Relaxed surfaces of GaVF5 (C2/c)

Miller indices refer to the conventional cell with roughly a = 7.2 Å, b = 7.4 Å, c = 7.0 Å, beta = 119.8°. A slab's termination, or an adsorbate's site, needn't be the most stable one. Unless it was free, the lattice is the bulk crystal's, which may come from another functional.

A (10-1) slab with H added as an adsorbate (30 F, 6 Ga, 1 H and 6 V atoms, net moment 17 μB), relaxed in r2SCAN with the first 23 atoms held:
43
Lattice="7.2959 0 0 0 7.5413 0 0 0 23.879" pbc="T T F"
F 6.95 7.388 6.303
F 3.708 7.429 6.841
F 1.951 2.067 6.926
F 7.281 3.868 6.923
F 5.395 1.897 7.078
V 1.645 0.042 7.533
Ga 5.498 0.067 7.453
F 1.918 5.482 7.466
Ga 1.678 3.706 7.635
V 5.418 3.789 7.719
F 5.494 5.797 7.894
F 3.42 3.636 8.506
F 7.146 0.357 8.656
F 4.721 0.507 9.179
F 1.025 3.063 9.233
F 2.097 0.126 9.688
F 5.689 3.616 9.78
F 0.301 5.513 10.1
F 3.883 5.735 10.264
V 0.102 0 10.689
Ga 3.75 0 10.689
Ga 0.102 3.771 10.689
V 3.75 3.771 10.689
F 3.648 1.803 11.118
F 7.181 2.016 11.258
F 1.795 3.895 11.611
F 5.406 7.388 11.692
F 6.446 4.45 12.145
F 2.757 7.06 12.182
F 0.346 7.245 12.761
F 4.074 3.889 12.867
F 2.061 1.78 13.438
V 2.199 3.67 13.808
Ga 5.823 3.787 13.759
V 5.774 7.451 13.797
F 5.6 2.007 13.876
Ga 2.021 7.465 13.909
F 2.095 5.541 14.095
F 0.268 3.61 14.389
F 5.592 5.44 14.447
F 3.791 0.031 14.511
F 0.746 0.11 15.162
H 3.041 3.33 15.187

A (10-1) slab (30 F, 6 Ga and 6 V atoms, net moment 18 μB), relaxed in r2SCAN with the first 23 atoms held:
42
Lattice="7.2959 0 0 0 7.5413 0 0 0 23.879" pbc="T T F"
F 6.95 7.388 6.303
F 3.708 7.429 6.841
F 1.951 2.067 6.926
F 7.281 3.868 6.923
F 5.395 1.897 7.078
V 1.645 0.042 7.533
Ga 5.498 0.067 7.453
F 1.918 5.482 7.466
Ga 1.678 3.706 7.635
V 5.418 3.789 7.719
F 5.494 5.797 7.894
F 3.42 3.636 8.506
F 7.146 0.357 8.656
F 4.721 0.507 9.179
F 1.025 3.063 9.233
F 2.097 0.126 9.688
F 5.689 3.616 9.78
F 0.301 5.513 10.1
F 3.883 5.735 10.264
V 0.102 0 10.689
Ga 3.75 0 10.689
Ga 0.102 3.771 10.689
V 3.75 3.771 10.689
F 3.619 1.807 11.114
F 7.198 2.029 11.28
F 1.811 3.926 11.599
F 5.401 7.415 11.691
F 6.473 4.479 12.145
F 2.78 7.034 12.2
F 0.355 7.188 12.723
F 4.078 3.907 12.874
F 2.011 1.747 13.482
V 2.08 3.754 13.66
Ga 5.82 3.836 13.744
V 5.848 7.5 13.841
F 5.583 2.059 13.908
Ga 2.001 7.477 13.927
F 2.103 5.645 14.3
F 3.79 0.114 14.54
F 0.217 3.675 14.455
F 5.547 5.476 14.452
F 0.555 0.159 15.08
